Relaxed structures: Au8Al3 with Pt on 13 of 32 Au sites and Sb on 6 of 12 Al sites

The cell and atoms relaxed within their starting symmetry. The learned potential PET-MAD chose the sites of any additives.

The crystal (Al6Au19Pt13Sb6), relaxed in r2SCAN:
44
Lattice="7.6471 -0.0038 0.0498 3.8157 7.2075 0.1438 3.9118 2.646 14.361" pbc="T T T"
Au 6.231 2.302 0.417
Al 8.224 4.603 0.474
Pt 2.529 0.56 0.816
Pt 3.039 5.113 1.037
Au 8.767 2.689 2.148
Pt 4.097 2.65 2.289
Au 6.429 4.334 2.418
Au 8.437 6.455 2.414
Au 11.625 7.217 2.67
Al 2.688 0.705 3.303
Sb 3.213 4.676 3.813
Sb 5.889 1.736 4.049
Au 8.166 4.152 4.551
Au 5.578 5.807 4.768
Pt 8.448 1.395 4.9
Pt 3.406 2.362 5.16
Au 8.223 6.861 5.251
Pt 5.905 3.378 6.127
Pt 9.963 4.694 6.6
Sb 11.297 6.952 6.956
Al 7.445 5.079 7.149
Au 6.456 7.606 7.294
Au 8.387 2.602 7.533
Al 3.813 2.869 7.529
Pt 5.092 5.05 8.178
Pt 8.981 6.717 8.337
Au 5.881 2.192 8.829
Au 10.183 4.251 9.388
Pt 11.814 7.597 9.505
Au 7.402 4.366 9.742
Au 7.103 8.534 9.788
Al 8.797 2.283 10.843
Sb 5.252 5.617 10.888
Sb 9.404 6.92 10.984
Au 3.882 3.317 11.582
Pt 9.003 4.501 12.047
Au 6.561 2.806 12.273
Pt 11.691 7.567 12.39
Au 7.063 7.915 12.507
Pt 12.582 5.031 13.59
Sb 7.489 5.462 14.022
Au 12.917 9.667 14.058
Al 4.077 2.732 14.223
Au 9.574 7.886 14.25
